Relaxed structures from a DFT study of an O vacancy holding one H in amorphous Ga-Zn oxide (Ga:Zn = 2:1)

They can include metastable forms and reference structures, such as a clean host or a free molecule. Learned potentials proposed many of the starting structures, and made any amorphous part.

A periodic cell (Ga48HO95Zn24, charge +1), relaxed in r2SCAN:
168
Lattice="12.8389 0 0 0 12.8389 0 0 0 12.8389" pbc="T T T"
O 1.439 4.031 0.016
O 11.282 10.706 0.083
Zn 9.287 7.89 0.164
Zn 4.341 8.164 0.221
O 0.533 12.599 0.209
O 11.784 2.313 0.319
Ga 12.442 4.16 0.276
O 5.19 12.291 0.519
O 4.776 6.3 0.55
O 5.759 9.539 0.551
O 6.907 4.611 0.743
O 9.255 12.571 0.849
Ga 10.073 1.473 0.861
Zn 2.743 2.834 0.885
Zn 3.408 11.242 0.918
Ga 12.747 1.046 1.334
Ga 7.23 2.862 1.326
O 7.719 7.654 1.355
O 3.173 9.197 1.354
O 10.765 8.113 1.467
O 9.014 2.743 1.657
Ga 1.401 8.809 1.696
Ga 11.342 9.859 1.715
Ga 11.838 6.64 1.797
O 11.701 4.774 1.872
Ga 6.894 9.171 1.941
O 1.371 1.881 2.01
Ga 7.371 5.961 1.965
O 3.965 3.78 2.118
Ga 4.435 5.577 2.175
O 0.8 7.097 2.201
O 7.379 10.936 2.271
O 11.213 0.857 2.385
O 0.234 10.11 2.382
Ga 8.94 11.87 2.539
Zn 5.775 12.046 2.487
Zn 10.126 4.006 2.688
O 8.929 5.564 2.806
O 3.899 11.452 2.849
O 6.41 2.375 2.922
O 10.216 10.642 2.932
O 6.003 5.776 3.154
Zn 3.978 9.43 3.191
O 3.428 6.561 3.309
Ga 1.701 6.067 3.46
O 5.818 8.871 3.461
Ga 4.771 2.957 3.59
Ga 1.78 2.408 3.671
O 8.751 0.431 3.755
O 1.501 4.274 3.879
O 11.201 6.776 3.89
O 2.208 9.185 3.912
O 3.457 1.645 3.966
Ga 10.489 1.23 4.085
Ga 0.888 10.499 4.126
O 5.738 0.053 4.212
Ga 9.367 6.715 4.16
Ga 7.136 1.24 4.316
O 10.228 3.012 4.335
O 8.68 8.429 4.344
Ga 3.583 12.61 4.312
O 1.623 12.178 4.397
Zn 10.149 9.887 4.708
Zn 5.106 6.007 4.861
Ga 6.95 8.786 4.928
O 4.85 4.032 5.072
O 1.075 6.602 5.122
O 12.194 9.965 5.079
O 0.772 2.214 5.184
O 11.383 0.334 5.37
Ga 12.12 6.412 5.401
Zn 2.394 8.052 5.474
Zn 0.434 0.357 5.607
Zn 8.921 3.66 5.587
Ga 0.765 3.995 5.618
O 7.35 2.437 5.678
H 12.09 4.715 5.721
O 9.002 5.696 5.692
O 6.513 7.28 6.011
O 6.75 10.226 6.03
O 3.816 6.87 6.104
O 3.88 12.108 6.119
O 9.521 10.867 6.186
Zn 5.758 3.283 6.567
Ga 12.606 9.127 6.657
O 1.546 9.293 6.667
Zn 10.818 12.028 6.744
Ga 5.351 11.135 6.808
O 11.806 7.409 6.884
O 1.837 4.319 7.022
Ga 8.061 6.665 6.97
Zn 5.107 7.952 7.248
Ga 3.131 5.635 7.271
Zn 8.272 10.084 7.342
O 9.546 3.367 7.428
O 8.954 8.199 7.439
O 1.109 12.806 7.377
O 4.46 9.69 7.507
Ga 2.94 12.823 7.574
O 4.343 4.392 7.903
O 3.673 1.583 7.999
O 11.612 9.635 8.069
Zn 2.61 9.836 8.07
O 5.901 12.326 8.114
Ga 10.576 7.985 8.346
O 6.5 2.94 8.403
Zn 2.805 3.188 8.426
O 7.538 5.648 8.388
O 12.293 4.323 8.502
Ga 10.493 4.507 8.485
O 2.14 6.58 8.53
O 11.472 12.322 8.546
Ga 8.301 2.736 8.629
Zn 5.418 1.332 8.755
O 4.828 6.964 8.912
Zn 5.833 4.855 8.992
O 10.143 6.242 9.048
O 2.676 11.66 9.05
Ga 0.69 5.578 9.12
Ga 0.616 12.423 9.141
O 7.783 10.494 9.175
O 8.533 1.049 9.342
Ga 10.268 0.469 9.641
Zn 0.148 2.721 9.746
Ga 11.303 10.563 9.661
O 11.171 2.051 9.803
Ga 6.524 11.756 9.771
O 1.685 4.046 9.876
O 2.518 9.137 9.879
O 9.104 3.994 9.952
Ga 3.213 7.437 9.952
O 10.314 8.973 10.018
O 1.074 1.058 10.124
Ga 8.453 5.986 10.097
O 12.578 6.819 10.126
O 7.678 7.795 10.148
Ga 5.958 7.373 10.34
Ga 8.555 9.374 10.409
O 0.107 11.048 10.4
Ga 3.358 10.644 10.54
O 5.774 0.695 10.551
O 5.199 10.787 10.743
O 10.166 11.764 10.654
O 6.502 5.565 10.804
Ga 10.277 3.028 11.098
Ga 11.234 6.164 11.237
O 4.574 8.072 11.201
O 2.344 6.484 11.31
Zn 7.684 1.042 11.358
O 11.538 4.296 11.426
Ga 2.499 4.664 11.483
O 4.2 4.034 11.622
O 7.542 11.862 11.551
O 9.477 6.423 11.683
Zn 0.756 7.532 11.748
Zn 1.892 0.462 11.766
O 9.403 1.714 11.945
O 2.539 11.353 12.027
Ga 5.038 1.03 12.263
Ga 5.567 4.985 12.314
O 8.701 9.636 12.25
Ga 0.272 10.9 12.292
Ga 9.534 11.319 12.335
Ga 6.134 10.991 12.385
O 3.322 1.452 12.542
O 6.537 1.975 12.743
O 12.316 6.353 12.768
O 0.751 9.142 12.77

A periodic cell (Ga48HO95Zn24, charge +1), relaxed in HSE06:
168
Lattice="12.8389 0 0 0 12.8389 0 0 0 12.8389" pbc="T T T"
O 1.431 4.026 0.014
O 11.297 10.699 0.089
Zn 9.284 7.891 0.168
Zn 4.356 8.165 0.225
O 0.534 12.594 0.214
O 11.788 2.303 0.332
Ga 12.439 4.144 0.287
O 5.182 12.287 0.517
O 4.78 6.298 0.561
O 5.768 9.543 0.551
O 6.899 4.612 0.747
O 9.273 12.565 0.838
Ga 10.078 1.475 0.856
Zn 2.743 2.829 0.879
Zn 3.408 11.243 0.916
Ga 12.75 1.038 1.339
Ga 7.231 2.864 1.32
O 7.72 7.659 1.367
O 3.17 9.201 1.354
O 10.776 8.113 1.464
O 9.013 2.74 1.646
Ga 1.402 8.807 1.686
Ga 11.35 9.855 1.72
Ga 11.844 6.639 1.795
O 11.695 4.778 1.864
Ga 6.896 9.178 1.942
O 1.368 1.879 2.016
Ga 7.361 5.965 1.966
O 3.965 3.773 2.122
Ga 4.434 5.567 2.176
O 0.801 7.101 2.203
O 7.386 10.942 2.261
O 11.214 0.852 2.382
O 0.24 10.097 2.388
Ga 8.948 11.871 2.526
Zn 5.776 12.043 2.495
Zn 10.113 4.016 2.679
O 8.912 5.569 2.813
O 6.417 2.379 2.917
O 10.214 10.639 2.924
O 3.9 11.461 2.856
O 5.995 5.784 3.149
Zn 3.976 9.445 3.19
O 3.422 6.54 3.307
Ga 1.697 6.066 3.457
O 5.826 8.891 3.461
Ga 4.777 2.946 3.584
O 8.759 0.429 3.742
Ga 1.785 2.415 3.667
O 1.493 4.275 3.872
O 11.192 6.759 3.89
O 2.219 9.189 3.931
O 3.456 1.644 3.959
Ga 10.492 1.234 4.074
Ga 0.895 10.492 4.127
O 5.746 0.07 4.207
Ga 9.361 6.716 4.163
Ga 7.148 1.242 4.304
O 10.231 3.012 4.321
Ga 3.573 12.613 4.315
O 8.678 8.427 4.355
O 1.622 12.171 4.403
Zn 10.147 9.901 4.711
Zn 5.09 5.995 4.858
Ga 6.95 8.791 4.93
O 4.867 4.018 5.063
O 1.065 6.591 5.113
O 12.202 9.971 5.08
O 0.792 2.225 5.185
O 11.385 0.36 5.371
Ga 12.115 6.412 5.396
Zn 2.379 8.041 5.482
Zn 0.44 0.372 5.608
Zn 8.94 3.658 5.587
Ga 0.78 4.004 5.615
O 7.369 2.431 5.664
H 12.093 4.708 5.726
O 8.989 5.702 5.692
O 6.511 7.29 6.009
O 6.744 10.234 6.025
O 3.808 6.859 6.109
O 3.885 12.13 6.121
O 9.529 10.873 6.198
Zn 5.782 3.272 6.551
Ga 12.596 9.129 6.655
O 1.531 9.262 6.688
Zn 10.802 12.064 6.739
Ga 5.347 11.141 6.805
O 11.78 7.421 6.859
O 1.848 4.323 7.018
Ga 8.055 6.672 6.964
Zn 5.097 7.951 7.243
Ga 3.138 5.637 7.29
Zn 8.262 10.094 7.338
O 9.554 3.376 7.432
O 8.938 8.206 7.439
O 1.11 12.808 7.38
O 4.449 9.693 7.471
Ga 2.938 12.827 7.579
O 4.351 4.396 7.908
O 3.673 1.573 8.028
O 11.615 9.627 8.073
Zn 2.613 9.832 8.065
O 5.899 12.316 8.121
Ga 10.561 7.995 8.332
O 6.516 2.933 8.391
Zn 2.818 3.193 8.418
O 7.534 5.668 8.391
O 12.291 4.327 8.517
Ga 10.497 4.518 8.484
O 2.14 6.568 8.546
O 11.463 12.325 8.549
Ga 8.315 2.736 8.626
Zn 5.428 1.325 8.762
O 4.821 6.974 8.911
Zn 5.849 4.84 8.992
O 10.134 6.251 9.021
O 2.668 11.654 9.043
Ga 0.694 5.571 9.137
Ga 0.61 12.422 9.137
O 7.77 10.489 9.179
O 8.548 1.06 9.344
Ga 10.272 0.471 9.652
Zn 0.147 2.716 9.748
Ga 11.3 10.565 9.652
O 11.17 2.049 9.816
Ga 6.511 11.744 9.777
O 1.686 4.041 9.883
O 9.112 4.003 9.942
O 2.532 9.135 9.877
Ga 3.216 7.437 9.96
O 10.301 8.987 9.999
O 1.065 1.049 10.122
Ga 8.462 6.007 10.082
O 12.57 6.798 10.139
O 7.67 7.797 10.166
Ga 5.955 7.358 10.333
Ga 8.55 9.377 10.408
O 0.099 11.051 10.396
Ga 3.345 10.65 10.536
O 5.776 0.689 10.558
O 5.181 10.79 10.747
O 10.169 11.765 10.657
O 6.494 5.561 10.804
Ga 10.265 3.032 11.089
O 4.58 8.053 11.204
Ga 11.24 6.152 11.259
O 2.342 6.479 11.308
Zn 7.687 1.024 11.37
O 11.519 4.291 11.454
Ga 2.492 4.663 11.487
O 7.529 11.847 11.545
O 4.189 4.041 11.65
O 9.484 6.432 11.668
Zn 0.753 7.526 11.748
Zn 1.889 0.461 11.765
O 9.403 1.722 11.946
O 2.529 11.35 12.022
O 8.719 9.638 12.243
Ga 5.04 1.026 12.263
Ga 5.563 4.993 12.316
Ga 0.279 10.9 12.286
Ga 9.56 11.307 12.337
Ga 6.122 10.995 12.382
O 3.326 1.448 12.535
O 6.539 1.96 12.754
O 12.319 6.354 12.774
O 0.757 9.144 12.766

A periodic cell (Ga48HO95Zn24, net moment 1 μB), relaxed in r2SCAN:
168
Lattice="12.8389 0 0 0 12.8389 0 0 0 12.8389" pbc="T T T"
O 1.452 4.031 0.05
Zn 9.274 7.875 0.158
Zn 4.388 8.188 0.246
O 11.219 10.745 0.229
Ga 12.45 4.025 0.281
O 11.849 2.227 0.39
O 0.689 12.52 0.383
O 5.221 12.283 0.534
O 4.716 6.306 0.596
O 5.82 9.534 0.608
O 6.909 4.615 0.788
Ga 10.095 1.432 0.893
Zn 2.749 2.814 0.92
Zn 3.376 11.283 0.911
O 9.236 12.542 0.958
Ga 7.254 2.857 1.338
O 7.685 7.627 1.308
O 3.162 9.216 1.313
Ga 12.803 0.981 1.429
Ga 11.897 6.657 1.507
O 10.745 8.077 1.51
O 9.04 2.73 1.683
Ga 1.402 8.818 1.739
O 11.681 4.829 1.808
Ga 11.306 9.833 1.816
Ga 7.371 5.961 2.007
Ga 6.922 9.121 2.043
O 1.398 1.893 2.066
O 3.981 3.785 2.136
Ga 4.354 5.608 2.228
O 0.722 7.11 2.227
O 7.408 10.888 2.344
O 11.228 0.819 2.431
O 0.212 10.126 2.397
Zn 5.795 11.995 2.463
Ga 8.978 11.795 2.649
Zn 10.125 4.032 2.693
O 8.977 5.614 2.818
O 3.889 11.466 2.829
O 6.447 2.386 2.952
O 10.209 10.534 3.096
O 5.957 5.84 3.161
Zn 3.941 9.46 3.151
O 3.281 6.527 3.35
Ga 1.535 6.04 3.518
O 5.724 8.885 3.49
Ga 4.808 2.984 3.606
Ga 1.825 2.399 3.728
O 8.762 0.385 3.842
O 2.16 9.147 3.8
O 1.459 4.252 3.908
O 3.516 1.663 4.003
Ga 10.484 1.258 4.095
Ga 0.949 10.549 4.11
O 5.743 0.012 4.182
O 8.415 8.385 4.169
Ga 7.124 1.205 4.33
O 10.172 3.031 4.347
Ga 9.207 6.715 4.265
Ga 3.643 12.62 4.314
O 1.689 12.217 4.398
O 10.909 7.368 4.514
Zn 10.339 9.422 4.739
Zn 5.115 6.005 4.901
Ga 6.837 8.805 4.968
O 4.882 4.049 5.092
O 0.79 2.158 5.197
O 0.872 6.609 5.18
O 12.327 10.17 5.166
O 11.374 0.392 5.394
Zn 2.318 7.975 5.367
Zn 8.82 3.568 5.624
Ga 0.665 3.942 5.635
O 8.681 5.579 5.646
Zn 0.438 0.319 5.66
O 7.278 2.357 5.729
H 12.062 4.634 5.702
Ga 11.967 6.633 5.811
O 6.4 7.291 6.042
O 6.829 10.295 6.027
O 3.76 6.856 6.09
O 3.951 12.093 6.122
O 9.9 10.307 6.378
Zn 10.697 11.95 6.528
Zn 5.689 3.262 6.636
O 1.745 9.324 6.55
Ga 12.804 9.549 6.821
Ga 5.42 11.157 6.855
O 1.853 4.246 6.978
Ga 7.879 6.548 6.994
Ga 3.094 5.584 7.222
O 11.936 7.913 7.205
Zn 5 7.932 7.276
Zn 8.313 10.002 7.332
O 1.205 0.091 7.399
O 8.863 8.035 7.373
Ga 3.023 0.035 7.546
O 9.519 3.479 7.489
O 4.594 9.714 7.624
O 4.328 4.407 7.915
Ga 10.741 4.771 7.9
O 3.793 1.616 7.963
Zn 2.694 9.79 8.05
O 5.968 12.356 8.141
Ga 10.446 7.856 8.299
O 12.788 10.548 8.313
O 6.473 3.006 8.447
Zn 2.811 3.153 8.428
O 10.941 12.325 8.389
O 12.371 4.251 8.507
O 7.491 5.581 8.464
O 2.188 6.528 8.538
Zn 5.513 1.351 8.805
Ga 8.281 2.951 8.762
O 4.883 6.963 8.957
O 2.793 11.629 9.016
Zn 5.75 4.873 9.102
Ga 0.766 5.498 9.145
O 10.171 6.153 9.073
O 7.828 10.527 9.138
Ga 0.866 12.144 9.108
O 8.391 1.203 9.439
Ga 11.353 10.837 9.546
Ga 10.092 0.513 9.623
O 10.402 9.199 9.58
Zn 0.116 2.544 9.651
O 11.1 2.042 9.806
Ga 6.573 11.764 9.797
O 1.704 3.963 9.906
O 2.568 9.109 9.872
O 1.116 0.939 10.049
Ga 3.266 7.399 9.964
O 12.623 6.776 10.057
O 7.773 7.813 10.1
Ga 8.446 5.898 10.158
O 8.815 3.989 10.25
Ga 8.668 9.409 10.318
Ga 6.034 7.456 10.359
Ga 3.462 10.593 10.535
O 5.746 0.648 10.595
O 0.017 11.262 10.63
O 5.303 10.711 10.736
O 10.151 11.838 10.724
O 6.496 5.66 10.888
Ga 10.202 3.046 11.06
Ga 11.274 6.09 11.135
O 4.611 8.087 11.223
O 2.357 6.464 11.296
Zn 7.678 1.091 11.4
O 11.501 4.252 11.494
Ga 2.506 4.638 11.495
O 4.232 4.063 11.606
O 9.551 6.477 11.646
Zn 0.796 7.621 11.632
O 7.571 11.863 11.603
Zn 1.881 0.408 11.734
O 9.438 1.692 12
O 2.693 11.396 11.972
O 8.838 9.601 12.14
Ga 5.02 1.015 12.289
Ga 5.56 5.027 12.367
Ga 0.155 10.911 12.422
Ga 6.154 10.972 12.409
Ga 9.504 11.356 12.365
O 3.301 1.45 12.549
O 12.389 6.409 12.611
O 6.518 1.981 12.773
O 0.729 9.153 12.794

A periodic cell (Ga48HO95Zn24, net moment 1 μB), relaxed in HSE06:
168
Lattice="12.8389 0 0 0 12.8389 0 0 0 12.8389" pbc="T T T"
O 1.442 4.026 0.044
Zn 9.274 7.875 0.16
Zn 4.398 8.188 0.246
O 11.226 10.734 0.23
Ga 12.446 4.017 0.286
O 11.845 2.226 0.396
O 0.673 12.519 0.373
O 5.219 12.279 0.534
O 4.718 6.305 0.605
O 5.828 9.536 0.606
O 6.899 4.618 0.794
Ga 10.092 1.433 0.892
Zn 2.745 2.81 0.914
Zn 3.383 11.278 0.91
O 9.25 12.535 0.95
Ga 7.25 2.862 1.335
O 7.691 7.631 1.324
O 3.161 9.217 1.315
Ga 12.8 0.979 1.423
Ga 11.909 6.658 1.501
O 10.759 8.073 1.502
O 9.036 2.731 1.673
Ga 1.404 8.817 1.734
O 11.678 4.836 1.799
Ga 11.314 9.826 1.814
Ga 7.364 5.965 2.012
Ga 6.921 9.127 2.043
O 1.392 1.886 2.067
O 3.977 3.78 2.141
Ga 4.352 5.599 2.228
O 0.728 7.109 2.225
O 7.414 10.89 2.337
O 11.227 0.82 2.423
O 0.217 10.114 2.401
Zn 5.797 11.992 2.472
Ga 8.983 11.793 2.64
Zn 10.115 4.038 2.686
O 8.961 5.614 2.832
O 3.893 11.471 2.837
O 6.448 2.389 2.946
O 10.208 10.528 3.08
O 5.949 5.848 3.156
Zn 3.939 9.471 3.151
O 3.274 6.503 3.352
Ga 1.53 6.033 3.516
O 5.73 8.9 3.49
Ga 4.808 2.974 3.6
Ga 1.823 2.403 3.722
O 8.768 0.385 3.828
O 2.166 9.144 3.811
O 1.443 4.248 3.901
O 3.51 1.662 3.994
Ga 10.489 1.255 4.086
Ga 0.951 10.539 4.11
O 5.747 0.031 4.178
O 8.413 8.382 4.184
Ga 7.135 1.209 4.319
O 10.178 3.025 4.335
Ga 9.204 6.718 4.271
Ga 3.638 12.624 4.317
O 1.693 12.201 4.405
O 10.901 7.367 4.521
Zn 10.335 9.438 4.74
Zn 5.105 5.996 4.9
Ga 6.835 8.808 4.968
O 4.898 4.036 5.082
O 0.804 2.162 5.196
O 0.859 6.597 5.172
O 12.336 10.158 5.165
O 11.376 0.388 5.381
Zn 2.303 7.965 5.375
Zn 8.844 3.57 5.626
Ga 0.673 3.941 5.637
Zn 0.443 0.326 5.657
O 7.3 2.356 5.714
H 12.062 4.618 5.725
O 8.687 5.587 5.655
Ga 11.965 6.649 5.81
O 6.401 7.295 6.04
O 6.819 10.295 6.026
O 3.755 6.849 6.094
O 3.959 12.114 6.126
O 9.884 10.34 6.363
Zn 10.676 11.983 6.546
Zn 5.715 3.254 6.62
O 1.729 9.293 6.575
Ga 12.798 9.553 6.824
Ga 5.418 11.162 6.855
O 1.867 4.247 6.97
Ga 7.882 6.561 6.991
Ga 3.1 5.584 7.233
O 11.923 7.924 7.201
Zn 4.997 7.927 7.272
Zn 8.309 10.014 7.328
O 1.212 0.096 7.399
O 8.857 8.046 7.38
O 9.527 3.487 7.496
Ga 3.024 0.04 7.552
O 4.587 9.714 7.593
O 4.338 4.409 7.912
Ga 10.751 4.774 7.902
O 3.795 1.605 7.997
Zn 2.701 9.79 8.048
O 5.972 12.346 8.149
Ga 10.44 7.861 8.296
O 12.764 10.58 8.294
O 6.488 3.002 8.435
Zn 2.825 3.161 8.42
O 10.916 12.338 8.403
O 12.379 4.257 8.504
O 7.491 5.602 8.464
O 2.192 6.517 8.548
Zn 5.526 1.346 8.814
Ga 8.291 2.952 8.763
O 4.88 6.968 8.956
O 2.785 11.625 9.011
Zn 5.766 4.866 9.092
O 10.168 6.157 9.055
O 7.822 10.518 9.145
Ga 0.863 12.144 9.101
Ga 0.77 5.494 9.153
O 8.397 1.216 9.449
Ga 11.344 10.847 9.544
Ga 10.091 0.525 9.644
O 10.396 9.21 9.568
Zn 0.112 2.539 9.651
O 11.093 2.053 9.817
Ga 6.567 11.751 9.803
O 1.706 3.963 9.909
O 2.585 9.108 9.871
O 1.099 0.926 10.049
Ga 3.272 7.399 9.969
Ga 8.454 5.905 10.148
O 12.617 6.763 10.059
O 7.768 7.809 10.115
O 8.818 3.998 10.244
Ga 8.667 9.402 10.315
Ga 6.034 7.437 10.354
Ga 3.452 10.601 10.532
O 5.749 0.64 10.604
O 0.016 11.244 10.62
O 5.289 10.714 10.74
O 10.159 11.849 10.735
O 6.489 5.65 10.886
Ga 10.193 3.055 11.065
Ga 11.279 6.087 11.146
O 4.62 8.069 11.225
O 2.357 6.462 11.291
Zn 7.678 1.079 11.41
O 11.486 4.255 11.513
Ga 2.498 4.639 11.496
O 4.219 4.068 11.637
O 9.558 6.485 11.633
Zn 0.795 7.62 11.629
O 7.566 11.849 11.601
Zn 1.881 0.405 11.732
O 9.436 1.7 12.003
O 2.692 11.395 11.971
O 8.853 9.599 12.13
Ga 5.022 1.01 12.292
Ga 5.554 5.034 12.37
Ga 0.151 10.909 12.413
Ga 6.146 10.975 12.406
Ga 9.517 11.346 12.366
O 3.306 1.444 12.547
O 12.393 6.414 12.61
O 6.517 1.969 12.783
O 0.736 9.157 12.793

A periodic cell (Ga48HO95Zn24, charge -1), relaxed in r2SCAN:
168
Lattice="12.8389 0 0 0 12.8389 0 0 0 12.8389" pbc="T T T"
O 1.447 4.028 0.057
Zn 9.238 7.845 0.129
O 11.218 10.741 0.224
Ga 12.442 4.02 0.253
Zn 4.439 8.207 0.277
O 11.869 2.211 0.378
O 0.702 12.514 0.415
O 5.238 12.271 0.541
O 4.691 6.31 0.612
O 5.841 9.547 0.696
O 6.886 4.602 0.791
Ga 10.115 1.431 0.869
Zn 2.761 2.814 0.909
Zn 3.393 11.272 0.918
O 9.256 12.543 0.969
O 7.621 7.591 1.228
Ga 7.274 2.85 1.312
O 3.14 9.2 1.317
Ga 12.821 0.991 1.448
Ga 11.878 6.645 1.449
O 10.715 8.057 1.486
O 9.061 2.742 1.634
Ga 1.386 8.774 1.749
O 11.67 4.823 1.78
Ga 11.293 9.803 1.795
Ga 7.332 5.957 1.999
O 1.408 1.907 2.087
O 3.976 3.791 2.138
Ga 6.98 9.065 2.146
Ga 4.287 5.625 2.241
O 0.679 7.076 2.227
O 11.24 0.833 2.437
O 0.193 10.091 2.404
O 7.446 10.865 2.356
Zn 5.82 11.935 2.475
Zn 10.102 4.059 2.661
Ga 9.002 11.784 2.664
O 8.966 5.645 2.777
O 3.906 11.449 2.83
O 6.501 2.388 2.943
O 10.236 10.52 3.096
O 5.908 5.862 3.155
Zn 3.885 9.451 3.164
O 3.174 6.474 3.375
O 5.648 8.906 3.509
Ga 4.869 3.003 3.575
Ga 1.418 5.975 3.563
Ga 1.935 2.391 3.731
O 2.112 9.101 3.811
O 8.791 0.379 3.851
O 3.629 1.629 3.881
O 8.202 8.371 3.942
O 1.412 4.189 3.967
Ga 10.484 1.291 4.086
Ga 0.954 10.546 4.094
Ga 9.146 6.788 4.206
O 5.793 12.812 4.188
Ga 7.147 1.193 4.33
O 10.101 3.051 4.3
Ga 3.683 12.618 4.303
O 1.728 12.191 4.369
O 10.799 7.484 4.594
Zn 10.463 9.468 4.768
Zn 5.102 6.011 4.913
Ga 6.764 8.821 4.975
O 4.894 4.047 5.08
O 0.693 6.564 5.19
O 12.351 10.307 5.222
O 11.431 0.506 5.405
O 1.241 2.033 5.356
Zn 2.192 7.891 5.375
Zn 0.491 0.292 5.641
Zn 8.807 3.63 5.612
O 8.553 5.636 5.556
O 7.291 2.359 5.719
Ga 0.688 3.762 5.728
H 12.01 3.874 5.751
Ga 11.783 6.607 5.944
O 6.798 10.298 6.038
O 3.726 6.859 6.086
O 6.365 7.321 6.065
O 3.958 12.127 6.128
O 9.772 10.458 6.231
Zn 10.706 12.017 6.477
Zn 5.716 3.274 6.621
O 1.758 9.298 6.562
Ga 12.835 9.602 6.851
Ga 5.407 11.171 6.869
Ga 7.879 6.586 6.98
O 1.827 4.292 7.061
O 11.877 8.061 7.198
Ga 3.111 5.594 7.252
Zn 4.954 7.952 7.283
Zn 8.315 10.044 7.324
O 1.207 0.057 7.417
O 9.556 3.603 7.443
O 8.872 8.076 7.355
Ga 3.023 0.063 7.556
Ga 10.889 4.914 7.636
O 4.583 9.738 7.655
O 4.36 4.413 7.908
O 3.816 1.624 8
Zn 2.683 9.796 8.073
O 5.976 12.362 8.152
Ga 10.442 7.871 8.328
O 6.522 3.029 8.418
O 12.832 10.566 8.367
O 10.896 12.28 8.362
Zn 2.838 3.163 8.457
O 7.502 5.623 8.455
O 12.341 4.246 8.588
O 2.219 6.543 8.569
Ga 8.351 3.002 8.703
Zn 5.572 1.372 8.788
O 4.887 6.981 8.965
O 2.816 11.644 9.04
Zn 5.785 4.876 9.096
Ga 0.785 5.476 9.107
O 10.207 6.168 9.082
O 7.821 10.536 9.14
Ga 0.893 12.158 9.144
O 8.398 1.239 9.395
Ga 10.074 0.497 9.593
Zn 0.1 2.567 9.624
O 10.4 9.224 9.599
Ga 11.367 10.848 9.563
O 11.097 2.004 9.783
Ga 6.562 11.764 9.815
O 1.742 3.978 9.92
O 2.582 9.119 9.898
O 12.667 6.781 10.03
Ga 3.283 7.409 9.996
O 1.12 0.967 10.062
Ga 8.494 5.902 10.123
O 7.789 7.818 10.108
O 8.8 3.988 10.248
Ga 8.665 9.425 10.324
Ga 6.052 7.447 10.363
O 5.758 0.652 10.588
Ga 3.478 10.602 10.554
O 0.015 11.301 10.666
O 10.146 11.843 10.722
O 5.317 10.711 10.774
O 6.482 5.65 10.886
Ga 10.203 3.038 11.012
Ga 11.278 6.068 11.045
O 4.645 8.095 11.246
O 2.387 6.486 11.343
Zn 7.686 1.114 11.365
O 11.5 4.233 11.471
Ga 2.503 4.657 11.511
O 9.567 6.457 11.637
Zn 0.79 7.615 11.616
O 7.579 11.87 11.617
Zn 1.875 0.413 11.749
O 4.215 4.044 11.665
O 9.448 1.684 11.976
O 2.689 11.394 11.987
O 8.826 9.607 12.147
Ga 5.034 0.992 12.294
Ga 5.543 5.038 12.376
Ga 0.165 10.907 12.447
Ga 6.193 10.945 12.45
Ga 9.501 11.363 12.367
O 3.314 1.425 12.566
O 12.377 6.39 12.563
O 6.528 1.968 12.76
O 0.709 9.136 12.803
